Relaxed structures from a DFT study of Pt on Cu's site at the 1/2⟨110⟩ edge dislocation in Cu (Fm-3m)

They can include metastable forms and reference structures, such as a clean host or a free molecule. Learned potentials proposed many of the starting structures, and made any amorphous part.

The defect in the dipole's cell (Cu743Pt), relaxed in PBEsol with the first 500 atoms held:
744
Lattice="39.2928 0 0 0.0652 24.6673 2.1821 0 0 8.7284" pbc="T T T"
Cu 5.089 1.185 0.643
Cu 7.713 1.241 0.63
Cu 12.999 1.242 0.629
Cu 15.63 1.194 0.639
Cu 10.354 1.254 0.627
Cu 18.799 7.198 0.646
Cu 26.096 0.787 0.714
Cu 28.706 0.751 0.716
Cu 31.32 0.75 0.717
Cu 33.928 0.782 0.716
Cu 23.487 0.863 0.704
Cu 36.534 0.855 0.705
Cu 20.872 0.974 0.684
Cu 39.145 0.963 0.687
Cu 2.47 1.083 0.664
Cu 18.251 1.096 0.66
Cu 4.413 7.314 0.707
Cu 16.393 7.328 0.745
Cu 6.801 7.376 0.841
Cu 14.007 7.36 0.882
Cu 9.194 7.347 0.952
Cu 11.606 7.337 0.968
Cu 11.69 3.262 1.247
Cu 1.09 3.043 1.344
Cu 19.637 3.057 1.338
Cu 3.714 3.163 1.313
Cu 6.355 3.248 1.277
Cu 14.358 3.248 1.267
Cu 17.007 3.177 1.303
Cu 9.016 3.266 1.251
Cu 35.009 8.998 1.342
Cu 27.433 2.8 1.384
Cu 30.016 2.782 1.385
Cu 32.599 2.797 1.386
Cu 35.184 2.846 1.381
Cu 22.25 2.94 1.364
Cu 24.846 2.852 1.379
Cu 37.776 2.931 1.367
Cu 37.483 9.075 1.36
Cu 0.648 9.191 1.385
Cu 3.089 9.328 1.43
Cu 37.361 15.303 1.44
Cu 5.526 9.432 1.498
Cu 15.269 9.433 1.52
Cu 0.508 15.44 1.487
Cu 2.964 15.559 1.514
Cu 5.437 15.64 1.531
Cu 7.921 15.679 1.546
Cu 12.893 15.679 1.548
Cu 10.399 9.442 1.607
Cu 12.832 9.444 1.587
Cu 7.966 9.455 1.571
Cu 10.407 15.689 1.554
Cu 10.356 5.27 1.825
Cu 13.034 5.269 1.841
Cu 4.961 5.233 1.935
Cu 15.742 5.24 1.909
Cu 7.671 5.276 1.856
Cu 21.044 5.02 2.031
Cu 38.989 5.01 2.039
Cu 2.3 5.124 2.001
Cu 18.425 5.138 1.986
Cu 28.745 4.833 2.072
Cu 31.298 4.831 2.073
Cu 23.625 4.925 2.056
Cu 26.189 4.862 2.068
Cu 33.853 4.858 2.071
Cu 36.414 4.918 2.061
Cu 36.209 11.102 2.103
Cu 38.665 11.208 2.132
Cu 1.818 11.341 2.164
Cu 4.266 11.46 2.203
Cu 6.72 11.522 2.248
Cu 36.041 17.319 2.158
Cu 38.456 17.451 2.243
Cu 32.718 23.4 2.246
Cu 35.344 23.451 2.234
Cu 37.963 23.549 2.213
Cu 1.288 23.669 2.191
Cu 19.561 23.681 2.189
Cu 3.9 23.779 2.171
Cu 16.947 23.789 2.17
Cu 6.506 23.856 2.16
Cu 9.114 23.892 2.158
Cu 11.727 23.894 2.159
Cu 14.338 23.862 2.16
Cu 9.175 11.532 2.286
Cu 11.625 11.528 2.291
Cu 14.078 11.518 2.26
Cu 1.626 17.575 2.27
Cu 4.123 17.67 2.273
Cu 6.636 17.729 2.274
Cu 14.188 17.732 2.275
Cu 9.154 17.755 2.276
Cu 11.671 17.755 2.277
Cu 3.779 1.138 2.835
Cu 6.399 1.22 2.817
Cu 14.316 1.224 2.814
Cu 16.941 1.15 2.831
Cu 9.031 1.251 2.81
Cu 11.678 1.251 2.809
Cu 32.547 6.896 2.782
Cu 35.064 6.934 2.784
Cu 37.572 7.008 2.784
Cu 0.765 7.115 2.794
Cu 3.209 7.248 2.841
Cu 30.013 0.746 2.898
Cu 24.791 0.82 2.893
Cu 27.4 0.765 2.898
Cu 32.625 0.761 2.899
Cu 35.231 0.814 2.894
Cu 22.18 0.915 2.877
Cu 37.838 0.906 2.879
Cu 1.16 1.023 2.858
Cu 19.562 1.036 2.854
Cu 17.591 7.269 2.869
Cu 37.408 13.226 2.871
Cu 0.561 13.357 2.907
Cu 3.01 13.484 2.937
Cu 5.608 7.36 2.953
Cu 15.2 7.36 2.996
Cu 5.47 13.57 2.965
Cu 7.936 13.607 2.993
Cu 10.403 13.612 3.007
Cu 12.869 13.604 2.997
Cu 0.148 19.567 3.039
Cu 2.738 19.674 3.008
Cu 5.306 19.753 2.991
Cu 7.864 19.8 2.985
Cu 10.417 19.815 2.985
Cu 12.971 19.803 2.987
Cu 15.529 19.76 2.993
Cu 12.81 7.347 3.118
Cu 7.995 7.365 3.088
Cu 36.807 19.45 3.092
Cu 10.399 7.336 3.155
Cu 7.683 3.263 3.444
Cu 10.353 3.264 3.428
Cu 13.026 3.259 3.437
Cu 20.946 2.996 3.534
Cu 39.077 2.984 3.539
Cu 2.4 3.104 3.512
Cu 18.324 3.12 3.504
Cu 5.032 3.214 3.477
Cu 15.685 3.222 3.467
Cu 33.767 8.975 3.517
Cu 36.248 9.031 3.533
Cu 26.14 2.821 3.565
Cu 28.725 2.787 3.567
Cu 31.308 2.786 3.568
Cu 33.891 2.817 3.567
Cu 23.549 2.892 3.555
Cu 36.479 2.884 3.558
Cu 38.715 9.129 3.553
Cu 1.87 9.259 3.587
Cu 4.307 9.389 3.643
Cu 36.143 15.245 3.589
Cu 38.58 15.371 3.648
Cu 14.05 9.445 3.74
Cu 16.489 9.4 3.664
Cu 6.747 9.452 3.719
Cu 1.733 15.503 3.684
Cu 4.199 15.605 3.705
Cu 6.678 15.664 3.721
Cu 9.164 15.687 3.733
Cu 11.65 15.686 3.735
Cu 14.135 15.665 3.723
Cu 38.032 21.527 3.731
Cu 1.356 21.648 3.703
Cu 3.956 21.751 3.683
Cu 6.545 21.821 3.673
Cu 14.296 21.827 3.674
Cu 16.885 21.76 3.683
Cu 9.128 21.856 3.671
Cu 11.711 21.858 3.672
Cu 9.183 9.448 3.778
Cu 11.615 9.441 3.786
Cu 35.399 21.422 3.766
Cu 9.018 5.274 4.016
Cu 11.693 5.269 4.009
Cu 17.093 5.196 4.133
Cu 6.315 5.265 4.074
Cu 14.385 5.262 4.051
Cu 24.909 4.889 4.246
Cu 35.132 4.884 4.25
Cu 22.338 4.968 4.228
Cu 37.699 4.961 4.234
Cu 0.993 5.065 4.204
Cu 19.741 5.077 4.194
Cu 3.622 5.183 4.154
Cu 27.468 4.844 4.253
Cu 30.021 4.828 4.255
Cu 32.575 4.841 4.255
Cu 34.978 11.068 4.271
Cu 37.438 11.149 4.3
Cu 0.595 11.273 4.329
Cu 5.203 23.822 4.347
Cu 15.642 23.831 4.346
Cu 7.809 23.879 4.34
Cu 10.42 23.897 4.341
Cu 13.033 23.882 4.341
Cu 3.041 11.406 4.365
Cu 5.492 11.499 4.407
Cu 15.305 11.501 4.418
Cu 37.243 17.382 4.391
Cu 0.389 17.517 4.444
Cu 31.399 23.391 4.43
Cu 34.033 23.419 4.424
Cu 36.653 23.495 4.406
Cu 39.272 23.609 4.384
Cu 2.595 23.727 4.363
Cu 18.253 23.739 4.361
Cu 7.948 11.531 4.452
Cu 10.4 11.53 4.475
Cu 12.851 11.526 4.461
Cu 2.872 17.626 4.455
Cu 5.379 17.704 4.455
Cu 7.895 17.745 4.457
Cu 12.93 17.747 4.459
Cu 10.413 17.758 4.459
Cu 20.872 0.974 5.048
Cu 2.47 1.083 5.029
Cu 18.251 1.096 5.024
Cu 5.089 1.185 5.007
Cu 7.713 1.241 4.994
Cu 12.999 1.242 4.993
Cu 15.63 1.194 5.003
Cu 10.354 1.254 4.991
Cu 31.288 6.888 4.963
Cu 33.806 6.911 4.966
Cu 36.32 6.966 4.966
Cu 38.819 7.058 4.969
Cu 1.993 7.179 4.992
Cu 18.799 7.198 5.011
Cu 36.183 13.174 5.033
Cu 26.096 0.787 5.079
Cu 28.706 0.751 5.08
Cu 31.32 0.75 5.081
Cu 33.928 0.782 5.08
Cu 23.487 0.863 5.068
Cu 36.534 0.855 5.07
Cu 39.145 0.963 5.051
Cu 4.413 7.314 5.071
Cu 16.393 7.328 5.109
Cu 38.631 13.289 5.072
Cu 1.784 13.423 5.105
Cu 4.239 13.533 5.133
Cu 6.801 7.376 5.206
Cu 14.007 7.36 5.246
Cu 6.703 13.594 5.162
Cu 9.17 13.612 5.185
Cu 11.636 13.61 5.187
Cu 14.101 13.593 5.167
Cu 38.132 19.508 5.243
Cu 1.447 19.623 5.204
Cu 4.023 19.717 5.18
Cu 6.586 19.781 5.169
Cu 9.141 19.811 5.166
Cu 11.694 19.812 5.167
Cu 14.249 19.785 5.171
Cu 9.194 7.347 5.316
Cu 11.606 7.337 5.332
Cu 35.464 19.403 5.313
Cu 6.355 3.248 5.641
Cu 14.358 3.248 5.632
Cu 9.016 3.266 5.615
Cu 11.69 3.262 5.612
Cu 27.433 2.8 5.749
Cu 35.184 2.846 5.746
Cu 22.25 2.94 5.728
Cu 24.846 2.852 5.743
Cu 37.776 2.931 5.731
Cu 1.09 3.043 5.708
Cu 19.637 3.057 5.702
Cu 3.714 3.163 5.677
Cu 17.007 3.177 5.668
Cu 35.009 8.998 5.707
Cu 37.483 9.075 5.724
Cu 30.016 2.782 5.75
Cu 32.599 2.797 5.75
Cu 0.648 9.191 5.75
Cu 3.089 9.328 5.794
Cu 37.361 15.303 5.804
Cu 5.526 9.432 5.862
Cu 15.269 9.433 5.884
Cu 7.966 9.455 5.936
Cu 0.508 15.44 5.851
Cu 2.964 15.559 5.878
Cu 5.437 15.64 5.896
Cu 7.921 15.679 5.91
Cu 10.407 15.689 5.918
Cu 12.893 15.679 5.912
Cu 36.717 21.469 5.93
Cu 39.343 21.589 5.898
Cu 2.658 21.703 5.874
Cu 5.251 21.791 5.859
Cu 7.837 21.843 5.854
Cu 13.003 21.847 5.855
Cu 15.589 21.798 5.86
Cu 10.42 21.861 5.854
Cu 10.399 9.442 5.971
Cu 12.832 9.444 5.951
Cu 34.075 21.391 5.966
Cu 7.671 5.276 6.22
Cu 10.356 5.27 6.189
Cu 13.034 5.268 6.205
Cu 18.425 5.138 6.35
Cu 4.961 5.233 6.299
Cu 15.742 5.24 6.273
Cu 28.745 4.833 6.436
Cu 31.298 4.831 6.437
Cu 23.625 4.925 6.421
Cu 26.189 4.862 6.432
Cu 33.853 4.858 6.435
Cu 36.414 4.918 6.425
Cu 21.044 5.02 6.395
Cu 38.989 5.01 6.403
Cu 2.3 5.124 6.365
Cu 36.209 11.102 6.468
Cu 38.665 11.208 6.496
Cu 1.818 11.341 6.528
Cu 36.041 17.319 6.522
Cu 3.9 23.779 6.536
Cu 16.947 23.789 6.534
Cu 6.506 23.856 6.524
Cu 9.114 23.892 6.523
Cu 11.727 23.894 6.523
Cu 14.338 23.862 6.525
Cu 4.266 11.46 6.567
Cu 6.72 11.522 6.612
Cu 9.175 11.532 6.65
Cu 14.078 11.518 6.624
Cu 38.456 17.451 6.607
Cu 1.626 17.575 6.634
Cu 4.123 17.67 6.637
Cu 6.636 17.729 6.638
Cu 14.188 17.732 6.639
Cu 9.154 17.755 6.641
Cu 11.671 17.755 6.642
Cu 32.718 23.4 6.61
Cu 35.344 23.451 6.598
Cu 37.963 23.549 6.577
Cu 1.288 23.669 6.555
Cu 19.561 23.681 6.553
Cu 11.625 11.528 6.655
Cu 32.547 6.896 7.146
Cu 35.064 6.934 7.148
Cu 37.572 7.008 7.148
Cu 22.18 0.915 7.241
Cu 37.838 0.906 7.243
Cu 1.16 1.023 7.222
Cu 19.562 1.036 7.218
Cu 3.779 1.138 7.199
Cu 6.399 1.22 7.181
Cu 14.316 1.224 7.178
Cu 16.941 1.15 7.195
Cu 9.031 1.251 7.173
Cu 11.678 1.251 7.173
Cu 0.765 7.115 7.157
Cu 3.209 7.248 7.204
Cu 17.591 7.269 7.233
Cu 37.408 13.226 7.235
Cu 30.013 0.746 7.262
Cu 24.791 0.82 7.256
Cu 27.4 0.765 7.262
Cu 32.625 0.761 7.263
Cu 35.231 0.814 7.258
Cu 5.608 7.36 7.316
Cu 0.561 13.357 7.271
Cu 3.01 13.484 7.302
Cu 5.47 13.57 7.33
Cu 7.864 19.8 7.349
Cu 10.417 19.815 7.349
Cu 15.2 7.36 7.36
Cu 7.936 13.607 7.357
Cu 10.403 13.612 7.371
Cu 12.869 13.604 7.362
Cu 0.148 19.567 7.403
Cu 2.738 19.674 7.372
Cu 5.306 19.753 7.355
Cu 12.971 19.803 7.351
Cu 15.529 19.76 7.357
Cu 10.399 7.336 7.519
Cu 12.809 7.347 7.482
Cu 7.995 7.365 7.452
Cu 36.807 19.45 7.456
Cu 5.032 3.214 7.841
Cu 15.685 3.222 7.83
Cu 7.683 3.263 7.808
Cu 10.353 3.264 7.792
Cu 13.026 3.259 7.801
Cu 26.14 2.821 7.929
Cu 28.725 2.787 7.931
Cu 31.308 2.786 7.932
Cu 33.891 2.817 7.931
Cu 23.549 2.892 7.919
Cu 36.479 2.884 7.921
Cu 20.946 2.996 7.898
Cu 39.077 2.984 7.902
Cu 2.4 3.104 7.875
Cu 18.324 3.12 7.868
Cu 33.767 8.975 7.881
Cu 36.248 9.031 7.896
Cu 38.715 9.129 7.917
Cu 1.87 9.259 7.951
Cu 4.307 9.389 8.007
Cu 16.489 9.4 8.028
Cu 36.143 15.245 7.954
Cu 38.58 15.371 8.013
Cu 1.733 15.503 8.049
Cu 3.956 21.751 8.048
Cu 6.545 21.821 8.037
Cu 14.296 21.827 8.038
Cu 16.885 21.76 8.048
Cu 9.128 21.856 8.036
Cu 11.711 21.858 8.036
Cu 9.183 9.448 8.142
Cu 14.05 9.445 8.104
Cu 6.747 9.452 8.083
Cu 4.199 15.605 8.07
Cu 6.678 15.664 8.086
Cu 9.164 15.687 8.098
Cu 11.65 15.686 8.099
Cu 14.135 15.665 8.088
Cu 35.399 21.422 8.13
Cu 38.032 21.527 8.095
Cu 1.356 21.648 8.067
Cu 11.615 9.441 8.15
Cu 6.315 5.265 8.438
Cu 9.018 5.274 8.38
Cu 11.693 5.269 8.373
Cu 14.385 5.262 8.414
Cu 3.622 5.183 8.518
Cu 17.093 5.196 8.497
Cu 27.468 4.844 8.616
Cu 30.021 4.828 8.618
Cu 32.575 4.841 8.619
Cu 24.909 4.889 8.609
Cu 35.132 4.884 8.613
Cu 22.338 4.968 8.592
Cu 37.699 4.961 8.597
Cu 0.993 5.065 8.568
Cu 19.741 5.077 8.558
Cu 34.978 11.068 8.635
Cu 37.438 11.149 8.663
Cu 0.595 11.273 8.693
Cu 3.041 11.406 8.729
Cu 39.272 23.609 8.749
Cu 2.595 23.727 8.727
Cu 18.253 23.739 8.725
Cu 5.203 23.822 8.711
Cu 15.642 23.831 8.711
Cu 7.809 23.879 8.705
Cu 10.42 23.897 8.706
Cu 13.033 23.882 8.706
Cu 5.492 11.499 8.771
Cu 7.948 11.531 8.816
Cu 10.4 11.53 8.839
Cu 12.851 11.526 8.825
Cu 15.305 11.501 8.782
Cu 37.243 17.382 8.756
Cu 0.389 17.517 8.809
Cu 2.872 17.626 8.82
Cu 5.379 17.704 8.82
Cu 7.895 17.745 8.822
Cu 12.93 17.747 8.823
Cu 10.413 17.758 8.824
Cu 31.399 23.391 8.795
Cu 34.033 23.419 8.789
Cu 36.653 23.495 8.771
Cu 31.288 6.888 9.327
Cu 33.806 6.911 9.329
Cu 36.32 6.966 9.33
Cu 38.819 7.058 9.332
Cu 1.993 7.179 9.356
Cu 36.183 13.174 9.398
Cu 38.631 13.289 9.437
Cu 1.784 13.423 9.47
Cu 4.239 13.533 9.498
Cu 6.703 13.594 9.527
Cu 9.17 13.612 9.549
Cu 14.101 13.593 9.532
Cu 4.023 19.717 9.545
Cu 6.586 19.781 9.534
Cu 9.141 19.811 9.531
Cu 11.694 19.812 9.532
Cu 14.249 19.785 9.536
Cu 11.636 13.61 9.552
Cu 38.132 19.508 9.608
Cu 1.447 19.623 9.568
Cu 35.464 19.403 9.677
Cu 2.658 21.703 10.239
Cu 5.251 21.791 10.224
Cu 7.837 21.843 10.218
Cu 13.003 21.847 10.22
Cu 15.589 21.798 10.224
Cu 10.42 21.861 10.219
Cu 34.075 21.391 10.331
Cu 36.717 21.469 10.295
Cu 39.343 21.589 10.263
Cu 25.07 8.995 1.348
Cu 27.554 8.959 1.33
Cu 30.038 8.954 1.322
Cu 32.525 8.962 1.328
Cu 22.598 9.077 1.367
Cu 20.146 9.206 1.397
Cu 17.708 9.345 1.447
Pt 25.174 15.214 1.363
Cu 34.927 15.207 1.37
Cu 22.677 15.316 1.438
Cu 20.274 15.45 1.481
Cu 15.37 15.644 1.532
Cu 17.834 15.568 1.511
Cu 28.857 17.313 1.911
Cu 31.265 17.302 1.919
Cu 26.46 17.328 2.004
Cu 33.658 17.27 2.021
Cu 26.348 11.038 2.081
Cu 28.813 11.033 2.055
Cu 31.279 11.031 2.054
Cu 33.745 11.046 2.075
Cu 23.88 11.094 2.111
Cu 21.428 11.218 2.136
Cu 24.042 17.374 2.147
Cu 18.981 11.356 2.17
Cu 16.532 11.467 2.212
Cu 21.634 17.465 2.233
Cu 27.435 23.409 2.245
Cu 30.08 23.394 2.25
Cu 24.803 23.462 2.234
Cu 22.18 23.561 2.213
Cu 19.183 17.588 2.268
Cu 16.695 17.678 2.273
Cu 24.998 6.936 2.786
Cu 27.513 6.897 2.782
Cu 30.03 6.885 2.781
Cu 22.494 7.014 2.788
Cu 20.019 7.129 2.805
Cu 27.602 13.115 2.788
Cu 30.053 13.115 2.765
Cu 32.503 13.112 2.784
Cu 34.957 13.138 2.828
Cu 25.142 13.11 2.853
Cu 22.685 13.233 2.874
Cu 20.239 13.369 2.904
Cu 17.791 13.494 2.936
Cu 15.333 13.572 2.969
Cu 20.689 19.582 3.045
Cu 18.097 19.686 3.011
Cu 23.328 19.478 3.106
Cu 26.044 19.403 3.189
Cu 28.736 19.378 3.226
Cu 31.41 19.372 3.226
Cu 34.109 19.376 3.174
Cu 23.833 9.032 3.541
Cu 26.311 8.975 3.522
Cu 28.795 8.957 3.507
Cu 31.281 8.956 3.506
Cu 28.848 15.203 3.463
Cu 31.276 15.198 3.461
Cu 33.707 15.19 3.514
Cu 21.37 9.141 3.562
Cu 18.926 9.277 3.601
Cu 26.422 15.197 3.553
Cu 23.937 15.258 3.611
Cu 21.503 15.383 3.645
Cu 19.065 15.515 3.681
Cu 16.607 15.612 3.705
Cu 22.103 21.544 3.736
Cu 19.486 21.661 3.704
Cu 24.745 21.438 3.77
Cu 27.409 21.396 3.801
Cu 30.076 21.381 3.811
Cu 32.747 21.38 3.799
Cu 27.649 17.301 4.13
Cu 30.058 17.31 4.085
Cu 32.463 17.284 4.142
Cu 27.579 11.039 4.247
Cu 30.046 11.031 4.232
Cu 32.512 11.035 4.244
Cu 25.113 11.067 4.282
Cu 22.654 11.159 4.305
Cu 20.203 11.286 4.333
Cu 25.254 17.296 4.253
Cu 34.848 17.279 4.274
Cu 17.757 11.418 4.371
Cu 22.851 17.399 4.374
Cu 20.419 17.529 4.439
Cu 26.117 23.429 4.423
Cu 28.756 23.397 4.431
Cu 23.491 23.506 4.407
Cu 20.868 23.622 4.384
Cu 17.943 17.638 4.455
Cu 15.443 17.71 4.457
Cu 26.255 6.913 4.967
Cu 28.771 6.89 4.963
Cu 23.744 6.971 4.969
Cu 21.252 7.069 4.975
Cu 26.374 13.12 5
Cu 28.827 13.115 4.952
Cu 31.277 13.111 4.952
Cu 33.73 13.119 4.986
Cu 23.912 13.179 5.042
Cu 21.461 13.298 5.069
Cu 19.016 13.435 5.103
Cu 16.563 13.539 5.134
Cu 19.389 19.637 5.209
Cu 16.811 19.728 5.183
Cu 24.683 19.418 5.321
Cu 22.002 19.523 5.255
Cu 27.399 19.383 5.392
Cu 30.074 19.376 5.414
Cu 32.755 19.368 5.389
Cu 30.06 15.203 5.634
Cu 25.071 9.001 5.714
Cu 27.553 8.966 5.695
Cu 30.039 8.954 5.686
Cu 32.525 8.961 5.692
Cu 22.599 9.084 5.731
Cu 25.179 15.216 5.727
Cu 27.629 15.199 5.668
Cu 32.489 15.19 5.663
Cu 34.926 15.206 5.734
Cu 20.145 9.205 5.76
Cu 17.707 9.344 5.811
Cu 22.728 15.311 5.788
Cu 20.29 15.449 5.845
Cu 15.372 15.644 5.896
Cu 17.84 15.568 5.875
Cu 23.424 21.478 5.933
Cu 20.793 21.6 5.901
Cu 18.183 21.715 5.875
Cu 26.073 21.405 5.965
Cu 28.741 21.385 5.991
Cu 31.413 21.379 5.99
Cu 28.85 17.308 6.277
Cu 31.262 17.3 6.282
Cu 26.347 11.048 6.447
Cu 28.815 11.031 6.418
Cu 31.28 11.03 6.417
Cu 33.746 11.046 6.439
Cu 26.449 17.292 6.36
Cu 33.656 17.269 6.386
Cu 23.881 11.106 6.476
Cu 21.424 11.215 6.499
Cu 18.979 11.354 6.533
Cu 24.055 17.33 6.49
Cu 16.531 11.467 6.575
Cu 21.645 17.459 6.596
Cu 19.188 17.586 6.631
Cu 16.697 17.678 6.638
Cu 27.433 23.407 6.609
Cu 30.078 23.391 6.613
Cu 24.803 23.46 6.598
Cu 22.181 23.559 6.577
Cu 24.998 6.936 7.149
Cu 27.513 6.897 7.145
Cu 30.03 6.885 7.144
Cu 27.606 13.112 7.149
Cu 30.055 13.112 7.128
Cu 32.505 13.111 7.148
Cu 22.493 7.014 7.151
Cu 20.019 7.128 7.168
Cu 25.143 13.141 7.194
Cu 34.958 13.138 7.192
Cu 22.68 13.227 7.231
Cu 20.236 13.365 7.267
Cu 17.788 13.492 7.3
Cu 15.332 13.572 7.333
Cu 20.693 19.578 7.41
Cu 18.098 19.685 7.376
Cu 26.047 19.399 7.539
Cu 34.109 19.376 7.537
Cu 23.343 19.457 7.467
Cu 28.74 19.379 7.59
Cu 31.412 19.371 7.59
Cu 26.418 15.204 7.845
Cu 28.85 15.202 7.82
Cu 31.277 15.196 7.822
Cu 23.831 9.03 7.903
Cu 26.312 8.972 7.885
Cu 28.797 8.954 7.87
Cu 31.283 8.954 7.87
Cu 21.368 9.136 7.925
Cu 33.707 15.19 7.877
Cu 23.933 15.253 7.902
Cu 18.925 9.276 7.965
Cu 21.505 15.376 8
Cu 19.065 15.513 8.042
Cu 16.608 15.611 8.067
Cu 24.747 21.436 8.132
Cu 22.108 21.535 8.097
Cu 19.487 21.659 8.068
Cu 27.407 21.394 8.164
Cu 30.078 21.382 8.175
Cu 32.747 21.38 8.163
Cu 30.058 17.309 8.448
Cu 27.65 17.302 8.489
Cu 32.462 17.283 8.506
Cu 27.584 11.029 8.61
Cu 30.049 11.028 8.596
Cu 32.513 11.034 8.609
Cu 25.113 11.057 8.638
Cu 25.253 17.328 8.595
Cu 34.848 17.278 8.638
Cu 22.647 11.145 8.667
Cu 20.2 11.283 8.697
Cu 17.756 11.418 8.736
Cu 22.853 17.384 8.736
Cu 20.87 23.62 8.747
Cu 20.422 17.524 8.802
Cu 17.946 17.636 8.818
Cu 15.443 17.71 8.821
Cu 26.116 23.428 8.787
Cu 28.755 23.397 8.794
Cu 23.491 23.505 8.77
Cu 26.255 6.911 9.33
Cu 28.772 6.887 9.327
Cu 23.743 6.969 9.332
Cu 21.251 7.066 9.339
Cu 26.39 13.085 9.343
Cu 28.836 13.109 9.317
Cu 31.282 13.11 9.315
Cu 23.894 13.136 9.387
Cu 33.732 13.119 9.351
Cu 21.453 13.293 9.434
Cu 19.012 13.433 9.466
Cu 16.561 13.539 9.499
Cu 16.812 19.727 9.547
Cu 22.011 19.516 9.616
Cu 19.392 19.635 9.572
Cu 24.691 19.433 9.689
Cu 27.403 19.392 9.754
Cu 30.076 19.378 9.776
Cu 32.755 19.368 9.753
Cu 27.673 15.201 10.022
Cu 30.072 15.203 9.999
Cu 32.495 15.19 10.027
Cu 18.185 21.714 10.238
Cu 26.076 21.41 10.334
Cu 23.423 21.485 10.297
Cu 20.796 21.598 10.263
Cu 28.745 21.39 10.356
Cu 31.414 21.38 10.355
